Relaxed surfaces of BaRb6Hf4Bi4O18 (P2/m)

Miller indices refer to the conventional cell with roughly a = 10.3 Å, b = 6.0 Å, c = 10.5 Å, beta = 109.3°. A slab's termination, or an adsorbate's site, needn't be the most stable one. Unless it was free, the lattice is the bulk crystal's, which may come from another functional.

A (001) slab (4 Ba, 16 Bi, 16 Hf, 72 O and 24 Rb atoms), relaxed in r2SCAN:
132
Lattice="10.3547 0 0 0 11.9599 0 0 0 35.6813" pbc="T T F"
Rb 6.899 0 8.194
Bi 0.093 0 9.391
Bi 5.124 3.055 9.417
Bi 0.014 5.98 9.418
Bi 5.124 8.905 9.417
O 8.592 0 10.279
O 6.063 1.438 10.293
O 6.063 10.522 10.293
O 3.425 2.979 10.525
Rb 8.628 3.018 10.539
O 0.862 4.499 10.546
O 6.043 4.5 10.493
O 8.648 5.98 10.512
O 0.862 7.461 10.546
O 6.043 7.46 10.493
Rb 8.628 8.942 10.539
O 3.425 8.981 10.525
Rb 3.448 0 10.601
O 0.842 1.476 10.565
Rb 3.446 5.98 10.605
O 0.842 10.483 10.565
Hf 6.885 5.98 11.748
Hf 6.878 0 11.753
Hf 1.738 3.003 11.779
Hf 1.738 8.957 11.779
O 7.822 1.463 12.802
O 7.822 10.497 12.802
Ba 0.003 0 12.892
O 5.176 0 12.876
Rb 5.169 2.995 12.902
O 10.351 2.991 12.885
O 7.82 4.51 12.87
O 5.169 5.98 12.94
Ba 10.342 5.98 12.897
O 7.82 7.449 12.87
Rb 5.169 8.965 12.902
O 10.351 8.969 12.885
O 2.527 1.465 12.951
O 2.527 4.514 12.96
O 2.527 7.446 12.96
O 2.527 10.495 12.951
Hf 3.454 0 14.048
Hf 8.613 2.998 14.006
Hf 8.613 8.962 14.006
Hf 3.47 5.98 14.059
Rb 6.906 0 15.179
O 9.5 1.468 15.206
Rb 1.712 2.992 15.243
O 6.92 2.969 15.244
O 9.504 4.496 15.224
Rb 6.903 5.98 15.194
O 9.504 7.464 15.224
Rb 1.712 8.968 15.243
O 6.92 8.991 15.244
O 9.5 10.492 15.206
O 1.741 0 15.415
O 4.288 1.443 15.423
O 4.282 4.528 15.447
O 1.738 5.98 15.448
O 4.282 7.432 15.447
O 4.288 10.517 15.423
Bi 10.28 0 16.378
Bi 5.243 2.98 16.378
Bi 10.274 5.98 16.392
Bi 5.243 8.98 16.378
Rb 3.418 0 17.838
Rb 3.426 5.98 17.843
Bi 6.924 0 19.29
Bi 1.601 3 19.303
Bi 6.918 5.98 19.303
Bi 1.601 8.96 19.303
O 5.105 0 20.233
O 2.561 1.452 20.234
O 2.561 10.508 20.234
O 2.555 4.537 20.259
O 5.103 5.98 20.266
O 2.555 7.423 20.259
Rb 5.131 2.988 20.438
O 10.278 3.011 20.438
O 10.278 8.949 20.438
Rb 5.131 8.972 20.438
Rb 10.295 0 20.488
O 7.693 1.484 20.457
O 7.698 4.512 20.475
Rb 10.292 5.98 20.503
O 7.698 7.448 20.475
O 7.693 10.476 20.457
Hf 3.374 0 21.622
Hf 3.389 5.98 21.634
Hf 8.585 2.982 21.676
Hf 8.585 8.978 21.676
O 1.675 0 22.742
O 4.317 1.466 22.721
O 4.316 4.515 22.73
O 4.316 7.445 22.73
O 4.317 10.494 22.721
Ba 6.856 0 22.784
O 9.378 1.469 22.811
Rb 1.675 2.985 22.78
O 6.847 2.989 22.796
O 1.668 5.98 22.806
Ba 6.84 5.98 22.789
Rb 1.675 8.975 22.78
O 6.847 8.971 22.796
O 9.378 10.49 22.811
O 9.376 4.517 22.879
O 9.376 7.443 22.879
Hf 10.313 0 23.933
Hf 5.105 2.977 23.902
Hf 10.32 5.98 23.928
Hf 5.105 8.983 23.902
Rb 3.398 0 25.076
O 5.982 1.481 25.135
Rb 8.57 2.962 25.142
O 6.001 4.503 25.116
Rb 3.395 5.98 25.08
O 6.001 7.456 25.116
Rb 8.57 8.998 25.142
O 5.982 10.479 25.135
O 8.55 0 25.169
O 0.8 1.48 25.188
O 3.418 3.001 25.157
O 3.418 8.959 25.157
O 0.8 10.48 25.188
O 0.78 4.542 25.389
O 8.606 5.98 25.402
O 0.78 7.418 25.389
Bi 6.829 0 26.263
Bi 1.719 2.925 26.264
Bi 6.75 5.98 26.29
Bi 1.719 9.035 26.264
Rb 10.299 5.98 27.488

A (211) slab (4 Ba, 16 Bi, 16 Hf, 72 O and 24 Rb atoms), relaxed in r2SCAN with the first 44 atoms held:
132
Lattice="12.0795 0 0 -2.9107 15.5495 0 0 0 29.0196" pbc="T T F"
O 7.704 2.075 12.167
Bi 2.879 0.593 12.331
Hf 9.19 0.6 12.568
Rb -0.092 6.878 12.803
O 9.068 6.848 12.877
O 7.769 14.73 12.887
Rb 6.208 6.942 12.96
O -1.336 14.685 12.955
O 4.776 14.74 12.952
Hf 9.111 13.229 13.279
Bi 3.354 13.362 13.371
O -0.084 4.02 13.651
Ba 9.119 4.045 13.713
O 4.61 11.772 13.652
O 7.664 11.82 13.713
O 6.243 4.071 13.775
O -1.362 11.868 13.773
Bi -0.105 10.279 14.055
Hf 6.217 10.411 14.147
Rb -0.049 1.149 14.466
O 9.171 1.242 14.548
O -1.528 8.9 14.474
O 7.559 8.91 14.539
O 4.584 8.955 14.471
Rb 6.25 1.212 14.623
Hf 9.049 7.491 14.857
Bi 3.28 7.498 15.095
O 10.535 6.015 15.259
O 7.639 6.068 15.343
Rb 0.144 13.843 15.343
Rb 6.184 13.843 15.343
O 3.081 13.861 15.336
O 4.743 6.121 15.427
O 9.286 13.825 15.35
Bi -0.082 4.638 15.592
Hf 6.229 4.645 15.829
O 7.719 3.226 16.147
O 6.107 10.894 16.138
Rb 9.027 10.924 16.063
O 4.727 3.236 16.212
O 10.694 3.181 16.215
Rb 3.247 10.987 16.22
Hf 9.061 1.725 16.539
Bi 3.304 1.857 16.631
O 3.106 0.305 7.378
Bi -0.009 11.275 7.714
O 10.211 0.669 8.011
Rb 9.269 8.37 7.986
O 0.936 9.607 8.457
O 1.148 12.789 8.528
Rb 6.337 5.617 8.593
O -1.681 13.5 8.553
Hf 0.036 14.51 8.602
Bi 6.039 14.826 8.588
Rb 2.589 2.74 8.742
Rb -0.085 5.47 8.707
O 9.131 5.806 8.855
O 7.545 13.377 9.005
O 3.558 5.463 9.14
Rb 9.253 2.917 9.391
O 7.952 10.514 9.431
O -1.272 10.821 9.362
Hf 9.066 12.222 9.44
O -0.022 2.845 9.706
Bi 6.349 9.325 10.008
Ba 11.816 0.324 10.135
Hf 0.103 9.008 10.199
O 7.535 7.714 10.299
O -1.387 7.783 10.306
O 0.041 15.416 10.377
O 1.628 7.812 10.551
O 6.221 15.505 10.566
Hf 9.132 6.219 10.751
Bi 2.962 6.148 10.911
O 1.381 4.925 11.2
O 7.515 4.891 11.16
O 10.519 4.856 11.29
Rb 0.014 12.637 11.331
O 9.252 12.654 11.307
Rb 6.197 12.758 11.422
Hf -0.052 3.454 11.552
Bi 6.231 3.43 11.823
O 1.461 1.951 11.979
Rb 3.287 9.803 12.015
O 0.234 9.933 12
O 6.12 9.856 11.991
O 10.61 1.992 12.084
Rb 9.086 9.686 12.074
Ba 6.167 8.253 16.938
O 4.572 0.347 17.014
O 7.666 0.374 17.032
O 9.003 8.048 16.964
O 3.288 8.187 16.986
O 10.691 0.453 17.157
Bi 9.025 14.347 17.33
Hf 3.241 14.405 17.48
Rb 9.161 5.266 17.708
O 1.632 13.018 17.678
O 6.294 5.224 17.785
Rb 3.11 5.395 17.761
O 4.592 12.918 17.772
O 7.596 12.999 17.766
Hf 6.111 11.571 18.287
Rb 6.153 2.211 18.626
O 2.934 2.583 18.598
O 7.626 10.08 18.574
Rb 0.009 2.415 18.66
O 4.71 10.036 18.689
Bi 0.392 11.661 18.682
O 9.214 2.412 18.929
Bi 9.047 8.672 18.925
O 1.97 10.32 18.892
O 1.522 7.319 18.988
Hf 3.197 8.688 18.998
O 4.755 7.19 19.22
O 3.27 14.836 19.381
Rb 6.094 14.837 19.491
Hf 6.137 5.866 19.582
O 7.623 7.302 19.597
O 5.921 12.099 20.151
Ba 3.366 12.302 20.199
Rb 0.696 15.241 20.344
Hf 3.263 3.486 20.428
O 5.028 4.365 20.35
O 7.828 4.642 20.395
O 0.67 12.491 20.462
O 1.923 4.928 20.689
Bi 8.876 3.048 20.794
Bi 1.433 6.987 20.982
O 3.032 8.348 21.041
Rb 6.014 9.42 21.096
O 3.172 2.082 21.604

A (100) slab (2 Ba, 8 Bi, 8 Hf, 36 O and 12 Rb atoms), relaxed in r2SCAN with the first 39 atoms held:
66
Lattice="5.98 0 0 0 10.4955 0 0 0 35.4972" pbc="T T F"
Rb 2.99 8.848 12.845
O 1.466 0.776 12.85
O 4.514 0.776 12.85
Rb 0 3.302 12.927
O 2.99 3.352 12.895
O 0 8.683 12.932
Hf 0 0.067 14.098
Bi 2.99 4.989 14.086
O 0 1.732 15.32
Rb 2.99 1.732 15.32
O 1.446 4.423 15.303
O 4.534 4.423 15.303
Rb 0 6.98 15.32
O 1.446 9.537 15.337
O 4.534 9.537 15.337
Hf 0 3.398 16.542
Bi 2.99 8.97 16.553
O 2.99 0.112 17.745
Rb 0 0.163 17.712
O 0 5.277 17.708
O 1.466 2.688 17.789
O 4.514 2.688 17.789
Rb 2.99 5.112 17.795
Hf 2.99 1.842 18.928
Bi 0 6.778 19.108
O 1.475 0.995 20.166
O 4.505 0.995 20.166
Ba 0 3.464 20.199
O 2.99 3.464 20.199
O 1.475 5.934 20.231
O 4.505 5.934 20.231
Bi 0 0.151 21.29
Hf 2.99 5.087 21.47
Rb 2.99 1.817 22.603
O 1.466 4.24 22.608
O 4.514 4.24 22.608
O 0 1.652 22.69
Rb 0 6.766 22.685
O 2.99 6.816 22.653
Rb 2.89 1.165 7.513
O 2.695 9.011 7.815
O 5.972 1.621 8.163
Bi 5.971 3.28 9.259
Hf 3.021 8.669 9.571
O 4.891 8.124 10.095
O 2.95 10.437 10.433
Ba 0.017 0.168 10.471
O 1.482 2.504 10.517
O 4.517 2.465 10.53
O 1.725 7.576 10.647
Bi 5.939 7.137 11.547
Hf 2.988 1.706 11.67
Bi 2.988 8.559 23.689
Hf 0 3.464 23.885
O 1.513 8.084 25.021
O 4.486 8.096 24.997
O 1.455 2.554 25.079
O 4.526 2.553 25.081
O 0 5.212 25.054
Rb 2.991 5.146 25.165
Rb 0.002 0.175 25.389
Hf 0 7.021 25.818
Bi 2.99 1.998 26.396
O 2.989 3.609 27.532
O 5.967 6.866 27.629
Rb 5.974 4.198 28.048

A (010) slab (2 Ba, 8 Bi, 8 Hf, 36 O and 12 Rb atoms), relaxed in r2SCAN with the first 27 atoms held:
66
Lattice="10.3547 0 0 -3.5114 9.8907 0 0 0 27.8888" pbc="T T F"
O 0 0 12.415
Rb 5.177 0 12.415
Hf 8.614 1.104 12.415
O 6.921 2.338 12.415
Rb 1.714 2.357 12.415
Bi 5.25 3.482 12.415
Bi 1.593 6.408 12.415
Rb 5.129 7.534 12.415
O -0.077 7.553 12.415
Hf -1.771 8.787 12.415
O 2.53 0.075 13.939
O 9.498 2.316 13.93
O -2.655 7.574 13.93
O 4.313 9.816 13.939
O 4.293 2.541 13.959
O 2.55 7.349 13.959
Ba 0 0 15.405
O 5.177 0 15.405
Hf 3.468 1.161 15.405
Rb 6.907 2.28 15.405
O 1.741 2.541 15.405
Bi -0.081 3.487 15.405
Rb 3.422 4.945 15.405
Bi 6.924 6.403 15.405
O 5.102 7.349 15.405
Rb -0.064 7.611 15.405
Hf 3.375 8.73 15.405
Rb 1.634 2.003 6.444
O 3.876 1.707 7.707
O -0.837 2.362 7.946
O -2.578 7.913 7.93
Rb 6.632 2.309 8.29
O 4.876 7.972 8.738
Bi 6.637 6.716 9.03
Rb -0.214 7.547 9.293
O 1.713 9.752 9.317
O 1.69 2.258 9.413
Bi -0.035 3.446 9.433
Ba 0.012 0.081 9.514
Hf 3.553 1.293 9.519
Hf 3.309 8.7 9.722
O -0.999 9.8 10.747
O 4.46 2.53 10.758
O 2.597 7.257 10.806
O 7.429 7.558 10.783
O 9.501 2.292 10.919
O 4.309 9.811 10.901
O 4.43 9.866 16.704
O 2.369 0.129 16.753
O 2.545 7.391 16.801
O -0.678 2.274 16.932
O 7.601 7.588 16.914
O 4.428 2.266 16.986
O 7.293 2.828 18.1
Hf 8.497 1.065 18.19
Bi 1.343 6.31 18.182
Hf -1.688 9.047 18.368
O -0.237 7.623 18.526
O 10.174 0.013 18.617
Rb 1.778 2.525 18.611
Rb 4.83 7.525 18.647
Bi 5.509 2.113 18.814
O 6.856 0.474 19.278
O 2.62 0.263 19.664
O 2.464 6.585 19.783
Rb 1.271 8.877 20.722

A (310) slab (4 Ba, 16 Bi, 16 Hf, 72 O and 24 Rb atoms), relaxed in r2SCAN with the first 57 atoms held:
132
Lattice="10.4955 0 0 3.4643 20.422 0 0 0 28.8481" pbc="T T F"
O 9.537 14.116 12.243
O 8.026 3.942 12.319
O 2.469 3.973 12.262
Rb 8.848 9.028 12.312
O 3.352 9.052 12.268
O 4.423 14.1 12.272
O 5.277 19.232 12.326
Rb 10.658 19.234 12.322
Hf 10.562 12.254 12.64
Hf 8.873 2.019 12.683
O 9.719 0.136 12.955
Ba 10.495 5.253 12.995
O 11.272 10.37 13.036
Rb 12.228 15.464 12.995
Hf 1.622 8.487 13.307
Hf 3.398 18.675 13.35
Rb 1.647 1.478 13.678
O 7.144 1.454 13.722
O 8.026 6.534 13.729
O 2.469 6.564 13.672
Rb 3.302 11.694 13.669
O 8.683 11.696 13.665
O 4.423 16.812 13.748
O 9.537 16.828 13.718
Bi 3.313 4.732 13.954
Bi 4.989 14.875 14.079
O 9.719 2.814 14.412
O 10.495 7.88 14.424
O 11.272 12.945 14.436
Rb 6.98 18.091 14.424
O 12.228 18.091 14.424
Bi 5.506 0.885 14.769
Bi 7.182 11.028 14.894
O 2.469 9.226 15.119
O 3.352 14.305 15.126
O 4.423 19.353 15.13
O 9.537 19.369 15.1
O 1.812 4.063 15.183
Rb 7.194 4.065 15.18
O 8.026 9.195 15.176
Rb 8.848 14.282 15.17
Hf 8.873 7.272 15.541
Hf 10.562 17.507 15.498
O 9.719 5.39 15.813
Rb 8.763 0.295 15.853
Ba 10.495 10.506 15.853
O 11.272 15.623 15.893
Hf 10.429 3.506 16.208
Hf 12.118 13.74 16.165
Rb 1.647 6.731 16.536
O 2.469 11.818 16.529
Rb 3.302 16.948 16.526
O 8.683 16.95 16.522
O 0.959 1.643 16.605
O 6.072 1.659 16.576
O 7.144 6.707 16.58
O 8.026 11.787 16.586
Rb 3.118 14.804 7.468
O 8.689 1.172 8.039
Ba 3.406 19.652 8.251
Rb 4.648 10.855 8.429
O 13.377 17.273 8.418
O 10.903 8.618 9.076
Bi 10.873 10.965 9.101
Bi 7.246 0.431 9.244
O 2.21 11.905 9.229
O 4.706 13.578 9.201
Rb 8.694 3.585 9.282
O 5.655 19.066 9.293
O 11.675 19.072 9.585
O 1.043 5.14 9.7
Hf 10.591 6.945 9.991
O 2.265 1.645 10.141
O 5.536 8.71 10.128
Hf 12.314 17.06 10.051
O 12.958 15.131 10.215
Rb 3.525 7.007 10.422
Rb 5.091 16.461 10.414
Hf 1.554 3.365 10.646
Hf 3.332 13.271 10.577
O 8.815 6.376 10.68
O 10.399 16.713 10.719
O 9.805 11.392 10.79
Rb 7.034 12.901 10.791
Bi 6.441 20.059 10.801
O 7.965 1.431 10.934
O 4.602 11.521 11.106
O 10.455 2.898 11.536
O 13.225 17.799 11.642
O 11.319 7.455 11.661
Bi 5.245 9.723 11.84
O 12.226 12.824 11.838
Bi 8.914 16.008 11.899
Bi 7.222 5.79 11.995
Bi 3.296 9.969 16.859
Bi 5.083 20.187 16.867
Bi 5.306 6.017 17.136
O 9.693 8.222 17.173
O 8.829 2.923 17.286
O 11.273 18.23 17.312
O 10.506 13.173 17.376
Rb 3.363 2.998 17.606
O 6.002 4.156 17.771
O 0.976 4.289 17.886
Bi 7.262 16.208 17.92
O 12.944 14.703 18.029
O 3.53 19.454 18.023
Rb 8.799 19.575 18.141
Hf 7.17 2.473 18.237
Rb 6.965 9.073 18.197
O 1.813 9.511 18.215
Hf 8.914 12.478 18.161
O 8.106 14.287 18.532
Hf 12.256 19.106 18.727
O 7.79 0.351 18.844
O 5.12 7.099 18.809
Ba 10.449 15.82 18.782
Hf 10.253 8.675 18.994
O 9.69 10.87 18.958
O 8.179 17.178 19.369
O 11.406 7.091 19.507
Rb 12.24 12.095 19.507
Bi 1.192 4.995 19.845
O 12.46 17.44 19.81
Rb 7.739 5.692 19.931
Bi 3.012 15.506 19.901
O 8.736 8.305 19.984
O 7.04 2.872 20.05
Rb 3.303 8.001 20.381
O 10.03 4.411 20.733
O 11.927 14.614 20.683
Rb 9.036 2.107 21.411

A (10-2) slab (2 Ba, 8 Bi, 8 Hf, 36 O and 12 Rb atoms), relaxed in r2SCAN with the first 30 atoms held:
66
Lattice="5.98 0 0 0 19.8392 0 0 0 27.864" pbc="T T F"
Ba 0 1.887 11.688
O 2.99 1.887 11.688
O 1.446 6.875 11.751
O 4.534 6.875 11.751
Bi 2.99 8.174 12.09
Hf 0 18.141 12.412
Rb 2.99 4.548 12.877
O 1.466 19.495 12.885
O 4.514 19.495 12.885
O 0 4.663 13.024
O 2.99 14.561 13.112
Rb 0 14.602 13.156
Hf 2.99 0.928 13.513
Bi 0 11.081 13.787
O 1.475 2.299 14.124
O 4.505 2.299 14.124
Rb 0 7.318 14.27
O 0 17.238 14.27
Rb 2.99 17.238 14.27
O 1.475 12.338 14.416
O 4.505 12.338 14.416
Bi 0 3.556 14.752
Hf 2.99 13.709 15.026
Rb 0 0.035 15.383
O 2.99 0.076 15.427
O 0 9.974 15.516
Rb 2.99 10.089 15.662
O 1.466 14.981 15.654
O 4.514 14.981 15.654
Hf 0 16.335 16.128
Rb 0 3.905 7.786
O 2.99 3.754 7.982
Bi 0 0.21 8.602
Rb 2.99 6.336 8.94
O 0 6.308 9.172
O 1.472 1.399 9.254
O 4.508 1.399 9.254
Rb 0 16.46 9.266
Hf 2.99 2.937 9.72
Rb 0 8.816 9.83
O 2.99 9.223 10.386
O 0 18.83 10.359
O 1.463 4.083 10.496
O 4.517 4.083 10.496
Rb 2.99 19.185 10.476
Hf 0 5.451 10.893
Bi 2.99 15.397 11.255
O 1.428 16.641 11.609
O 4.552 16.641 11.609
Ba 0 12.977 16.801
O 2.99 12.692 16.897
O 1.479 17.616 16.864
O 4.501 17.616 16.864
Bi 2.99 18.989 17.233
O 1.455 7.953 17.327
O 4.525 7.953 17.327
Hf 0 9.33 17.397
Rb 2.99 15.588 18.094
O 0 15.231 18.174
O 1.583 10.384 18.365
O 4.396 10.384 18.365
Bi 2.99 8.445 18.652
Hf 2.99 11.959 18.675
O 1.514 13.065 19.442
O 4.466 13.065 19.442
Bi 0 14.352 20.001
